Relaxed surfaces of RbIrPt2Se6 (P-31m)

Miller indices refer to the conventional cell with roughly a = 6.5 Å, c = 7.8 Å. A slab's termination, or an adsorbate's site, needn't be the most stable one. Unless it was free, the lattice is the bulk crystal's, which may come from another functional.

A (0001) slab (4 Ir, 8 Pt, 4 Rb and 24 Se atoms), relaxed in r2SCAN+rVV10:
40
Lattice="6.4365 0 0 0 11.1484 0 0 0 31.869" pbc="T T F"
Rb 0.012 0 8.191
Se 4.272 0 10.636
Se 1.076 1.873 10.643
Se 4.287 3.731 10.63
Se 1.09 5.574 10.633
Se 4.287 7.417 10.63
Se 1.076 9.276 10.643
Ir 0 0 11.92
Pt 3.22 1.869 11.93
Pt 6.434 3.727 11.93
Ir 3.217 5.574 11.938
Pt 6.434 7.422 11.93
Pt 3.22 9.28 11.93
Se 2.134 0 13.225
Se 5.359 1.857 13.218
Se 2.15 3.715 13.228
Se 5.375 5.574 13.221
Se 2.15 7.433 13.228
Se 5.359 9.291 13.218
Rb 6.42 0 15.935
Rb 3.235 5.574 15.934
Se 4.28 0 18.648
Se 1.068 1.859 18.641
Se 1.084 5.574 18.644
Se 1.068 9.289 18.641
Se 4.296 3.717 18.651
Se 4.296 7.432 18.651
Ir 0.001 0 19.931
Pt 3.221 1.847 19.939
Pt 6.435 3.705 19.939
Ir 3.218 5.574 19.949
Pt 6.435 7.443 19.939
Pt 3.221 9.301 19.939
Se 2.128 0 21.236
Se 5.368 1.843 21.239
Se 2.143 3.701 21.226
Se 5.383 5.574 21.233
Se 2.143 7.447 21.226
Se 5.368 9.306 21.239
Rb 3.207 5.574 23.678

A (2-1-12) slab (5 Ir, 10 Pt, 5 Rb and 30 Se atoms), relaxed in r2SCAN+rVV10:
50
Lattice="10.2558 0 0 0 11.1484 0 0 0 25.9703" pbc="T T F"
Se 9.876 3.694 7.941
Se 9.876 7.454 7.941
Rb 2.99 0 7.966
Se 6.553 0 7.971
Se 9.852 0 7.966
Se 6.624 3.744 8.005
Se 6.624 7.405 8.005
Pt 8.262 1.867 8.063
Ir 8.332 5.574 8.149
Pt 8.262 9.282 8.063
Rb 1.159 5.574 10.308
Ir 6.277 0 10.502
Se 4.566 1.846 10.505
Se 7.891 1.854 10.468
Pt 6.244 3.716 10.506
Se 4.568 5.574 10.513
Se 7.889 5.574 10.477
Pt 6.244 7.432 10.506
Se 4.566 9.302 10.505
Se 7.891 9.294 10.468
Se 2.515 0 12.981
Se 5.878 0 12.989
Rb 9.324 0 12.985
Pt 4.196 1.855 12.985
Se 2.518 3.715 12.968
Se 5.875 3.715 13.003
Ir 4.196 5.574 12.985
Se 2.518 7.434 12.968
Se 5.875 7.434 13.003
Pt 4.196 9.294 12.985
Ir 2.116 0 15.468
Se 3.827 1.846 15.465
Se 0.502 1.854 15.502
Pt 2.149 3.716 15.464
Se 0.504 5.574 15.493
Se 3.825 5.574 15.457
Pt 2.149 7.432 15.464
Se 0.502 9.294 15.502
Se 3.827 9.302 15.465
Rb 7.234 5.574 15.663
Ir 0.061 5.574 17.821
Pt 0.131 1.867 17.908
Pt 0.131 9.282 17.908
Se 1.84 0 17.999
Rb 5.402 0 18.004
Se 8.797 0 18.004
Se 1.769 3.744 17.965
Se 8.773 3.694 18.029
Se 1.769 7.405 17.965
Se 8.773 7.454 18.029

A (11-22) slab (5 Ir, 10 Pt, 5 Rb and 30 Se atoms), relaxed in r2SCAN+rVV10 with the first 20 atoms held:
50
Lattice="10.2558 0 0 0 11.1484 0 0 0 30.0748" pbc="T T F"
Rb 7.148 0 12.961
Pt 2.02 1.858 12.961
Ir 2.02 5.574 12.961
Pt 2.02 9.29 12.961
Se 4.373 1.859 13.819
Se 4.374 5.574 13.821
Se 4.373 9.289 13.819
Se 1.686 0 14.607
Se 1.687 3.715 14.608
Se 1.687 7.433 14.608
Ir 4.04 0 15.467
Pt 4.04 3.716 15.467
Rb 9.167 5.574 15.467
Pt 4.04 7.432 15.467
Se 6.393 0 16.326
Se 6.392 3.715 16.325
Se 6.392 7.433 16.325
Se 3.706 1.859 17.114
Se 3.705 5.574 17.112
Se 3.706 9.289 17.114
Rb 2.306 0 7.894
Se 10.019 1.856 8.948
Se 10.019 9.292 8.948
Se 9.847 5.574 8.956
Ir 10.205 0 10.513
Pt 10.1 3.731 10.527
Pt 10.1 7.418 10.527
Rb 6.738 5.574 11.024
Se 2.224 0 11.314
Se 2.281 3.733 11.321
Se 2.281 7.415 11.321
Se 9.893 1.865 12.169
Se 9.874 5.574 12.2
Se 9.893 9.283 12.169
Pt 6.061 1.861 17.978
Ir 6.061 5.574 17.996
Pt 6.061 9.287 17.978
Rb 0.964 0 18.172
Se 8.425 1.854 18.819
Se 8.48 5.574 18.796
Se 8.425 9.294 18.819
Se 5.747 0 19.605
Se 5.752 3.744 19.596
Se 5.752 7.404 19.596
Pt 8.066 3.721 20.447
Pt 8.066 7.428 20.447
Ir 7.965 0 20.49
Se 7.926 1.848 22.007
Se 7.911 5.574 22.008
Se 7.926 9.301 22.007

A (11-20) slab (4 Ir, 8 Pt, 4 Rb and 24 Se atoms), relaxed in r2SCAN+rVV10 with the first 14 atoms held:
40
Lattice="7.9845 0 0 0 11.1484 0 0 0 27.7014" pbc="T T F"
Ir 0 0 12.242
Rb 3.992 0 12.242
Pt 0 3.716 12.242
Pt 0 7.432 12.242
Se 6.691 1.859 13.315
Se 6.691 5.574 13.313
Se 6.691 9.289 13.315
Se 1.293 0 14.388
Se 1.293 3.715 14.387
Se 1.293 7.433 14.387
Pt 0 1.858 15.46
Ir 0 5.574 15.46
Rb 3.992 5.574 15.46
Pt 0 9.29 15.46
Se 1.214 3.711 7.978
Se 1.214 7.438 7.978
Se 1.279 0 8.081
Rb 4.019 5.574 8.693
Pt 0.053 1.854 9.082
Ir 0.121 5.574 9.088
Pt 0.053 9.294 9.082
Se 6.647 0 10.065
Se 6.689 3.728 10.065
Se 6.689 7.42 10.065
Se 1.257 1.841 11.197
Se 1.256 5.574 11.169
Se 1.257 9.307 11.197
Se 6.729 0 16.532
Se 6.728 3.733 16.504
Se 6.728 7.416 16.504
Se 1.295 1.846 17.636
Se 1.337 5.574 17.636
Se 1.295 9.302 17.636
Ir 7.863 0 18.613
Pt 7.931 3.72 18.619
Pt 7.931 7.428 18.619
Rb 3.965 0 19.009
Se 6.705 5.574 19.62
Se 6.77 1.864 19.723
Se 6.77 9.285 19.723

A (2-1-11) slab (4 Ir, 8 Pt, 4 Rb and 24 Se atoms), relaxed in r2SCAN+rVV10 with the first 16 atoms held:
40
Lattice="10.2558 0 0 4.1965 9.3579 0 0 0 26.8593" pbc="T T F"
Se 8.569 1.123 11.915
Se 6.549 4.241 11.917
Se 4.531 7.36 11.915
Pt 6.216 1.811 12.427
Pt 4.196 4.931 12.427
Ir 12.432 8.05 12.427
Se 3.863 2.502 12.938
Se 12.099 5.62 12.939
Se 10.079 8.741 12.939
Rb 1.088 0.705 13.92
Se 6.55 2.027 14.9
Se 4.53 5.148 14.9
Se 12.766 8.266 14.902
Ir 4.196 2.717 15.412
Pt 12.432 5.837 15.412
Pt 10.413 8.956 15.412
Rb 2.95 1.91 8.371
Se 0.212 0.137 8.766
Se 8.527 3.296 8.854
Se 6.496 6.432 8.854
Pt 8.28 0.933 9.474
Ir 6.335 4.102 9.549
Pt 4.24 7.174 9.474
Se 5.942 1.646 9.923
Se 3.933 4.748 9.923
Se 12.104 7.837 9.902
Rb 9.34 6.048 10.757
Se 3.897 0.324 15.93
Se 1.89 3.423 15.93
Se 10.112 6.547 15.934
Rb 7.298 4.725 17.178
Se 4.555 2.949 17.923
Se 12.754 6.07 17.913
Se 10.757 9.153 17.913
Pt 4.188 0.498 18.337
Pt 2.168 3.617 18.337
Ir 10.348 6.7 18.285
Se 1.923 1.245 18.867
Se 10.181 4.369 18.94
Se 8.152 7.502 18.94

A (22-41) slab (7 Ir, 14 Pt, 7 Rb and 42 Se atoms), relaxed in r2SCAN+rVV10 with the first 29 atoms held:
70
Lattice="11.1484 0 0 -5.5742 16.2901 0 0 0 27.9797" pbc="T T F"
Se -1.859 8.043 12.143
Se 1.859 8.043 12.143
Se 5.574 8.043 12.141
Ir 0 1.272 12.412
Pt 3.716 1.272 12.412
Pt 7.432 1.272 12.412
Se 0 10.79 12.684
Se 3.715 10.79 12.682
Se 7.433 10.79 12.682
Rb 5.574 13.648 13.201
Se 1.859 0.216 13.72
Se 5.574 0.216 13.718
Se 9.289 0.216 13.72
Pt -1.858 9.735 13.99
Pt 1.858 9.735 13.99
Ir 5.574 9.735 13.99
Se 0 2.963 14.261
Se 3.715 2.963 14.26
Se 7.433 2.963 14.26
Rb 5.574 5.821 14.779
Se 0 8.679 15.296
Se 3.715 8.679 15.297
Se 7.433 8.679 15.297
Pt 1.858 1.907 15.567
Ir 5.574 1.907 15.567
Pt 9.29 1.907 15.567
Se -1.859 11.426 15.837
Se 1.859 11.426 15.837
Se 5.574 11.426 15.839
Se 3.708 2.226 8.216
Se 7.441 2.226 8.217
Se 0 2.234 8.27
Rb 5.572 5.289 9.167
Pt 1.86 1.015 9.303
Pt 9.289 1.015 9.303
Ir 5.574 1.082 9.293
Se 5.574 9.65 9.353
Se -1.841 9.858 9.453
Se 1.841 9.859 9.453
Rb 0 12.915 9.837
Se -1.842 16.019 10.376
Se 1.841 16.019 10.376
Se 5.574 15.967 10.393
Rb 0 5.386 10.488
Pt 3.724 9.078 10.822
Pt 7.425 9.078 10.822
Ir 0 9.216 10.871
Se 5.574 2.399 11.234
Se 1.832 2.421 11.259
Se 9.317 2.421 11.259
Se 0 0.847 16.831
Se 3.749 0.839 16.803
Se 7.4 0.839 16.803
Ir 0 10.246 17.103
Pt 3.723 10.339 17.125
Pt 7.425 10.339 17.125
Se 1.845 3.578 17.47
Se 5.574 3.635 17.463
Se 9.304 3.578 17.471
Rb 0 14.106 17.674
Rb 0 6.552 18.23
Se -1.845 9.54 18.488
Se 1.845 9.54 18.488
Se 5.574 9.538 18.478
Ir 0 2.331 18.679
Pt 3.712 2.414 18.667
Pt 7.437 2.414 18.667
Se 5.574 1.317 19.813
Se 1.856 1.453 19.929
Se 9.293 1.453 19.928

A (22-41) slab (7 Ir, 14 Pt, 7 Rb and 42 Se atoms), relaxed in r2SCAN+rVV10 with the first 29 atoms held:
70
Lattice="11.1484 0 0 -5.5742 16.2901 0 0 0 27.9797" pbc="T T F"
Se -1.859 8.043 12.143
Se 1.859 8.043 12.143
Se 5.574 8.043 12.141
Ir 0 1.272 12.412
Pt 3.716 1.272 12.412
Pt 7.432 1.272 12.412
Se 0 10.79 12.684
Se 3.715 10.79 12.682
Se 7.433 10.79 12.682
Rb 5.574 13.648 13.201
Se 1.859 0.216 13.72
Se 5.574 0.216 13.718
Se 9.289 0.216 13.72
Pt -1.858 9.735 13.99
Pt 1.858 9.735 13.99
Ir 5.574 9.735 13.99
Se 0 2.963 14.261
Se 3.715 2.963 14.26
Se 7.433 2.963 14.26
Rb 5.574 5.821 14.779
Se 0 8.679 15.296
Se 3.715 8.679 15.297
Se 7.433 8.679 15.297
Pt 1.858 1.907 15.567
Ir 5.574 1.907 15.567
Pt 9.29 1.907 15.567
Se -1.859 11.426 15.837
Se 1.859 11.426 15.837
Se 5.574 11.426 15.839
Se 3.707 2.184 8.189
Se 7.442 2.184 8.188
Se 0 2.205 8.255
Rb 5.575 5.187 9.082
Pt 1.859 0.998 9.3
Pt 9.29 0.998 9.3
Ir 5.574 1.068 9.291
Se 5.574 9.684 9.369
Se -1.84 9.865 9.455
Se 1.84 9.865 9.455
Rb 0 12.92 9.843
Se -1.841 16.011 10.381
Se 1.841 16.011 10.381
Se 5.574 15.96 10.399
Rb 0 5.371 10.553
Pt 3.722 9.086 10.825
Pt 7.426 9.086 10.825
Ir 0 9.221 10.873
Se 5.574 2.394 11.229
Se 1.832 2.413 11.252
Se 9.316 2.413 11.252
Se 0 0.848 16.834
Se 3.749 0.841 16.807
Se 7.399 0.841 16.807
Ir 0 10.242 17.102
Pt 3.721 10.336 17.125
Pt 7.427 10.336 17.125
Se 1.845 3.581 17.467
Se 5.574 3.634 17.459
Se 9.304 3.581 17.467
Rb 0 14.118 17.689
Rb 0 6.551 18.247
Se -1.844 9.545 18.492
Se 1.844 9.545 18.492
Se 5.574 9.523 18.469
Ir 0 2.335 18.68
Pt 3.712 2.42 18.669
Pt 7.437 2.42 18.669
Se 5.574 1.333 19.824
Se 1.855 1.483 19.944
Se 9.293 1.483 19.944

A (2-1-11) slab (8 Ir, 16 Pt, 8 Rb and 48 Se atoms), relaxed in r2SCAN+rVV10 with the first 38 atoms held:
80
Lattice="10.2558 0 0 1.8629 18.7159 0 0 0 27.8397" pbc="T T F"
Se 0.334 1.998 11.915
Se 2.353 5.117 11.917
Se 4.373 8.235 11.915
Se 6.393 11.356 11.915
Se 8.412 14.475 11.917
Se 10.432 17.593 11.915
Ir 8.236 1.308 12.427
Pt 10.256 4.427 12.427
Pt 2.02 7.546 12.427
Ir 4.04 10.666 12.427
Pt 6.059 13.785 12.427
Pt 8.079 16.904 12.427
Se 5.882 0.617 12.939
Se 7.903 3.738 12.939
Se 9.923 6.856 12.938
Se 1.686 9.975 12.939
Se 3.706 13.096 12.939
Se 5.726 16.214 12.938
Rb 7.148 8.653 13.92
Rb 2.951 18.011 13.92
Se 8.569 1.092 14.902
Se 10.589 4.21 14.9
Se 2.354 7.331 14.9
Se 4.373 10.45 14.902
Se 6.392 13.568 14.9
Se 8.413 16.689 14.9
Pt 6.216 0.402 15.412
Pt 8.236 3.521 15.412
Ir 10.256 6.641 15.412
Pt 2.02 9.76 15.412
Pt 4.04 12.879 15.412
Ir 6.059 15.999 15.412
Se 5.883 2.831 15.923
Se 7.902 5.95 15.924
Se 9.923 9.071 15.924
Se 1.687 12.189 15.923
Se 3.705 15.308 15.924
Se 5.726 18.429 15.924
Rb 4.856 16.798 8.222
Se 2.112 18.552 8.836
Se 2.313 2.914 8.906
Se 4.317 6.071 8.875
Se 8.338 12.303 8.854
Se 10.394 15.412 8.892
Se 6.349 9.173 8.965
Pt 10.315 2.19 9.496
Pt 4.088 8.416 9.506
Pt 6.102 11.529 9.499
Pt 10.154 17.778 9.49
Ir 2.136 5.257 9.564
Ir 8.187 14.62 9.55
Se 7.918 1.519 9.899
Se 9.987 4.622 9.92
Se 1.715 7.708 9.918
Se 3.715 10.871 9.911
Se 5.778 13.986 9.923
Se 7.802 17.083 9.925
Rb 5.201 3.359 10.712
Rb 11.174 12.589 10.698
Rb 3.035 4.589 17.127
Rb 9.18 14.075 17.142
Se 6.521 0.241 17.921
Se 8.504 3.326 17.92
Se 10.574 6.43 17.94
Se 2.297 9.582 17.915
Se 4.321 12.679 17.917
Se 6.384 15.793 17.929
Ir 6.1 2.691 18.275
Pt 8.177 5.759 18.343
Pt 10.2 8.887 18.349
Ir 1.912 12.044 18.289
Pt 3.997 15.135 18.341
Pt 6.011 18.248 18.334
Se 5.923 5.034 18.934
Se 9.961 11.253 18.948
Se 3.75 17.491 18.874
Se 3.919 1.878 18.965
Se 7.987 8.113 19.003
Se 1.761 14.362 18.986
Rb 5.243 9.866 19.618

A (11-21) slab (4 Ir, 8 Pt, 4 Rb and 24 Se atoms), relaxed in r2SCAN+rVV10 with the first 13 atoms held:
40
Lattice="10.2558 0 0 -4.1965 9.3579 0 0 0 27.8261" pbc="T T F"
Pt 2.02 0.906 12.427
Ir 4.04 4.025 12.427
Pt 6.059 7.144 12.427
Se 2.359 2.898 13.906
Se 5.72 2.937 13.935
Rb 0.931 6.038 13.92
Se 4.38 6.019 13.906
Se -2.517 6.056 13.933
Se -3.857 9.138 13.905
Se -0.496 9.177 13.933
Pt 4.04 1.811 15.412
Pt 6.059 4.931 15.412
Ir -2.177 8.05 15.412
Rb -1.145 7.382 7.946
Se 1.657 1.144 7.984
Se 3.626 4.293 7.979
Se 5.693 7.377 7.984
Pt 2.099 3.079 9.434
Pt 4.108 6.183 9.434
Ir -4.057 9.268 9.435
Se 0.353 1.984 10.857
Se 2.325 5.135 10.87
Se 4.394 8.224 10.857
Rb 7.209 1.973 10.956
Se 3.707 2.05 10.99
Se 5.705 5.137 10.99
Se -2.541 8.286 10.978
Se 2.34 0.663 16.837
Se 6.412 6.951 16.837
Se 4.39 3.798 16.865
Se -0.448 6.931 16.932
Se 5.74 0.733 16.958
Se 7.739 3.821 16.958
Rb 9.233 0.662 18.21
Ir 5.916 2.81 18.393
Pt -2.26 5.882 18.356
Pt -0.232 9.013 18.356
Se -1.973 7.918 19.687
Se 4.401 1.579 19.795
Se 6.419 4.696 19.795

A (11-22) slab (5 Ir, 10 Pt, 5 Rb and 30 Se atoms), relaxed in r2SCAN+rVV10:
50
Lattice="10.2558 0 0 0 11.1484 0 0 0 29.2164" pbc="T T F"
Se 1.551 0 8.189
Se 1.738 3.74 8.217
Se 1.738 7.408 8.217
Ir 1.886 5.574 9.748
Pt 1.741 1.861 9.764
Pt 1.741 9.287 9.764
Rb 8.628 0 9.985
Se 4.139 1.836 10.547
Se 4.152 5.574 10.543
Se 4.139 9.313 10.547
Se 1.472 0 11.43
Se 1.549 3.713 11.43
Se 1.549 7.435 11.43
Rb 9.033 5.574 11.942
Ir 3.897 0 12.172
Pt 3.933 3.713 12.193
Pt 3.933 7.436 12.193
Se 6.292 0 12.921
Se 6.323 3.71 12.953
Se 6.323 7.439 12.953
Se 3.669 1.854 13.862
Se 3.671 5.574 13.858
Se 3.669 9.294 13.862
Rb 0.931 0 14.608
Pt 6.059 1.848 14.608
Ir 6.059 5.574 14.608
Pt 6.059 9.301 14.608
Se 8.449 1.854 15.355
Se 8.448 5.574 15.359
Se 8.449 9.294 15.355
Se 5.827 0 16.296
Se 5.795 3.71 16.263
Se 5.795 7.439 16.263
Ir 8.221 0 17.045
Pt 8.186 3.713 17.024
Pt 8.186 7.436 17.024
Rb 3.085 5.574 17.275
Se 0.391 0 17.786
Se 0.314 3.713 17.787
Se 0.314 7.435 17.787
Se 7.98 1.836 18.67
Se 7.967 5.574 18.673
Se 7.98 9.313 18.67
Rb 3.49 0 19.231
Pt 0.122 1.861 19.452
Ir 10.233 5.574 19.469
Pt 0.122 9.287 19.452
Se 0.312 0 21.027
Se 0.124 3.74 20.999
Se 0.124 7.408 20.999

A (3-1-22) slab (6 Ir, 12 Pt, 6 Rb and 36 Se atoms), relaxed in r2SCAN+rVV10:
60
Lattice="10.2558 0 0 -2.1767 14.991 0 0 0 26.4951" pbc="T T F"
Se 1.837 2.676 7.854
Se 0.27 12.875 7.999
Pt 2.261 0.284 8.057
Se 4.487 1.001 8.647
Se 3.733 5.835 8.606
Rb 3.021 10.863 8.59
Ir 4.009 3.403 8.739
Se 6.38 4.025 9.226
Pt 5.964 6.48 9.361
Se 5.661 8.91 9.474
Se 8.365 7.063 9.832
Se 7.725 11.938 9.85
Pt 7.982 9.543 9.991
Rb 0.816 4.999 10.136
Se 1.704 0.02 10.404
Se 0.12 10.09 10.432
Ir -0.2 12.585 10.462
Pt 4.036 0.627 11.092
Se 3.725 3.103 11.076
Se 2.181 13.127 11.098
Se 6.395 1.185 11.696
Pt 6.054 3.671 11.714
Se 5.741 6.132 11.755
Se 8.425 4.231 12.306
Ir 8.046 6.719 12.339
Rb 7.001 14.088 12.321
Se 7.763 9.152 12.376
Se 0.191 7.255 12.922
Pt -0.148 9.748 12.923
Se -0.493 12.222 12.937
Se 3.692 0.325 13.573
Se 2.199 10.349 13.558
Pt 1.854 12.823 13.572
Se 4.199 13.419 14.119
Ir 6.093 0.862 14.156
Se 5.714 3.349 14.189
Rb 4.961 8.483 14.174
Se 8.398 1.448 14.74
Pt 8.085 3.909 14.781
Se 7.743 6.395 14.8
Se 0.158 4.477 15.419
Pt -0.154 6.953 15.403
Se -0.475 9.444 15.397
Ir 1.906 9.986 16.033
Se 2.179 7.56 16.092
Se 1.585 12.481 16.063
Rb 3.066 2.581 16.359
Pt 3.979 13.028 16.505
Se 4.236 10.633 16.645
Se 5.774 0.517 16.663
Se 6.301 13.661 17.021
Pt 8.174 1.1 17.134
Se 7.759 3.555 17.269
Ir -0.127 4.177 17.756
Se -0.605 6.58 17.848
Se 0.15 1.745 17.889
Rb -1.315 11.708 17.905
Pt 1.622 7.296 18.438
Se 1.436 9.696 18.496
Se 2.045 4.904 18.641

A (21-30) slab (5 Ir, 10 Pt, 5 Rb and 30 Se atoms), relaxed in r2SCAN+rVV10:
50
Lattice="7.9845 0 0 0 17.0294 0 0 0 27.1379" pbc="T T F"
Se 1.098 13.724 7.974
Se 1.165 10.103 8.664
Pt 7.881 15.665 8.821
Rb 3.932 12.023 9.032
Se 6.745 0.693 9.305
Se 1.338 6.508 9.492
Ir 0.061 12.097 9.479
Se 1.266 2.88 10.07
Pt 0.082 8.475 10.136
Se 6.643 14.041 10.113
Pt 0.113 4.86 10.82
Se 6.658 10.461 10.775
Se 1.256 16.204 10.762
Rb 4.019 1.279 11.234
Ir 0.03 1.191 11.413
Se 6.679 6.84 11.42
Se 1.24 12.536 11.501
Se 6.709 3.222 12.102
Se 1.275 8.92 12.221
Pt 7.964 14.568 12.187
Se 1.307 5.315 12.89
Pt 7.962 10.93 12.91
Se 6.687 16.621 12.86
Se 1.322 1.639 13.53
Ir 0 7.298 13.569
Rb 3.992 7.298 13.569
Se 6.663 12.958 13.608
Pt 0.023 3.667 14.228
Se 6.678 9.282 14.248
Se 1.297 15.005 14.278
Se 6.71 5.676 14.917
Pt 0.02 0.029 14.95
Se 1.276 11.375 15.036
Se 6.745 2.06 15.636
Se 1.306 7.757 15.718
Ir 7.955 13.406 15.724
Rb 3.966 13.318 15.903
Pt 7.871 9.737 16.318
Se 1.326 4.135 16.363
Se 6.729 15.422 16.376
Se 1.342 0.556 17.025
Pt 7.903 6.121 17.002
Se 6.719 11.716 17.068
Se 6.646 8.089 17.646
Ir 7.923 2.499 17.659
Se 1.239 13.904 17.833
Rb 4.052 2.574 18.105
Pt 0.104 15.961 18.317
Se 6.819 4.494 18.474
Se 6.886 0.873 19.164

A (21-33) slab (7 Ir, 14 Pt, 7 Rb and 42 Se atoms), relaxed in r2SCAN+rVV10 with the first 36 atoms held:
70
Lattice="10.2558 0 0 2.0198 16.9092 0 0 0 30.1938" pbc="T T F"
Se 11.942 15.315 12.332
Se 4.373 9.685 12.378
Pt 2.02 2.209 12.63
Rb 7.148 0.371 12.906
Se 4.374 6.011 12.93
Se 1.686 11.64 12.882
Pt 4.04 15.443 13.181
Se 1.687 7.966 13.433
Se 4.373 2.337 13.479
Ir 4.04 11.768 13.732
Se 1.687 4.29 13.984
Se 6.392 15.569 14.03
Pt 4.04 8.093 14.282
Se 1.686 0.615 14.533
Rb 9.167 6.255 14.558
Se 6.393 11.895 14.582
Pt 4.04 4.418 14.833
Se 6.392 8.221 15.131
Se 3.706 13.85 15.085
Ir 4.04 0.743 15.384
Se 3.706 10.173 15.636
Se 6.392 4.544 15.682
Pt 6.059 13.977 15.934
Se 6.393 0.87 16.234
Se 3.705 6.499 16.185
Rb 11.187 12.139 16.21
Pt 6.059 10.302 16.485
Se 3.706 2.825 16.737
Se 8.412 14.105 16.783
Ir 6.059 6.626 17.036
Se 8.412 10.428 17.334
Se 5.726 16.057 17.288
Pt 6.059 2.951 17.586
Se 5.725 12.383 17.837
Rb 0.931 1.114 17.862
Se 8.413 6.754 17.886
Rb 4.308 16.406 7.873
Se 10.158 1.691 8.668
Se 11.92 14.883 9.157
Se 1.854 11.16 9.695
Pt 10.182 3.646 10.115
Se 2.609 7.541 10.266
Rb 6.297 7.263 10.531
Ir 12.255 16.898 10.464
Se 2.305 3.866 10.739
Pt 1.865 13.231 10.969
Se 9.898 5.778 11.214
Se 2.26 0.125 11.266
Pt 2.078 9.579 11.526
Se 9.914 2.006 11.845
Se 4.423 13.348 11.861
Rb 8.775 12.578 11.983
Ir 2.025 5.907 12.054
Pt 8.047 16.185 18.12
Se 8.44 3.073 18.36
Se 5.742 8.684 18.36
Ir 8.034 12.55 18.692
Se 10.438 16.223 18.765
Se 5.746 5.049 18.901
Pt 8.091 8.805 19.229
Se 5.825 1.346 19.496
Pt 8.074 5.112 19.757
Se 7.511 14.572 19.972
Ir 8.126 1.4 20.203
Se 10.092 12.017 20.185
Pt 9.9 14.484 20.394
Se 7.984 10.891 20.607
Se 8.015 7.185 21.034
Se 8.042 3.405 21.518
Se 10.299 16.433 21.722
